Relaxed structures: Fm-3m TaN(100) on P63/mmc C(0001)

8 cells of TaN(100) on 15 of C(0001), with [010] along [7-5-20]; the film is strained by +2.8% and −1.1% in the plane and −0.1% along its normal. The learned potential PET-MAD placed the film on the substrate, for up to three pairs of terminations. DFT then relaxed up to 6 Å on each side of the interface, with the rest of the substrate held and the rest of the film rigid, and the same atoms of each slab alone.

The strained slab of Fm-3m TaN(100) alone (48 N and 48 Ta atoms), relaxed in r2SCAN+rVV10:
96
Lattice="-2.456 8.5078 0 -8.596 -2.1269 0 0 0 25.6" pbc="T T F"
N -8.59 -1.131 7.141
N -4.29 -0.072 7.099
N -7.073 1.493 7.139
N -2.771 2.56 7.098
N -9.815 3.118 7.099
N -5.52 4.186 7.14
N -8.297 5.75 7.099
N -4.003 6.811 7.138
Ta -6.412 -0.639 7.502
Ta -2.122 0.43 7.509
Ta -9.248 1.001 7.48
Ta -4.913 2.042 7.483
Ta -7.647 3.621 7.509
Ta -3.343 4.679 7.502
Ta -10.44 5.231 7.483
Ta -6.176 6.318 7.48
Ta -8.742 -1.202 9.43
Ta -4.442 -0.126 9.415
Ta -7.089 1.655 9.428
Ta -2.799 2.711 9.413
Ta -9.968 3.064 9.415
Ta -5.672 4.115 9.429
Ta -8.325 5.901 9.414
Ta -4.019 6.972 9.427
N -6.631 -0.516 9.595
N -2.336 0.549 9.602
N -9.197 0.967 9.584
N -4.899 2.031 9.592
N -7.862 3.74 9.602
N -3.56 4.801 9.595
N -10.425 5.221 9.592
N -6.128 6.285 9.584
N -8.613 -1.172 11.617
N -4.316 -0.108 11.607
N -7.042 1.53 11.614
N -2.744 2.595 11.604
N -9.842 3.082 11.607
N -5.543 4.146 11.617
N -8.27 5.786 11.604
N -3.972 6.848 11.613
Ta -6.468 -0.613 11.82
Ta -2.178 0.453 11.817
Ta -7.703 3.643 11.817
Ta -3.398 4.704 11.82
Ta -9.165 0.961 11.853
Ta -4.86 2.022 11.856
Ta -10.386 5.212 11.855
Ta -6.095 6.279 11.853
Ta -8.933 -0.957 13.811
Ta -4.635 0.107 13.811
Ta -7.398 1.702 13.811
Ta -3.1 2.765 13.811
Ta -10.161 3.297 13.811
Ta -5.863 4.36 13.811
Ta -8.626 5.956 13.811
Ta -4.328 7.019 13.811
N -6.794 -0.42 13.989
N -2.495 0.644 13.989
N -5.258 2.239 13.989
N -0.961 3.303 13.989
N -8.021 3.834 13.989
N -3.724 4.898 13.989
N -6.487 6.493 13.989
N -2.188 7.556 13.989
N -8.836 -1.007 16.001
N -4.538 0.057 16.001
N -7.301 1.652 16.001
N -3.003 2.715 16.001
N -10.064 3.247 16.001
N -5.766 4.311 16.001
N -8.529 5.906 16.001
N -4.231 6.969 16.001
Ta -6.694 -0.471 16.238
Ta -2.396 0.592 16.238
Ta -9.457 1.124 16.238
Ta -5.159 2.187 16.238
Ta -7.922 3.782 16.238
Ta -3.624 4.846 16.238
Ta -10.685 5.378 16.238
Ta -6.387 6.441 16.238
Ta -4.681 0.126 18.157
Ta -0.383 1.189 18.157
Ta -7.444 1.721 18.157
Ta -3.146 2.784 18.157
Ta -5.909 4.38 18.157
Ta -1.611 5.443 18.157
Ta -8.672 5.975 18.157
Ta -4.374 7.038 18.157
N -6.826 -0.407 18.507
N -2.528 0.656 18.507
N -5.291 2.251 18.507
N -0.993 3.315 18.507
N -8.054 3.846 18.507
N -3.756 4.91 18.507
N -6.519 6.505 18.507
N -2.221 7.569 18.507
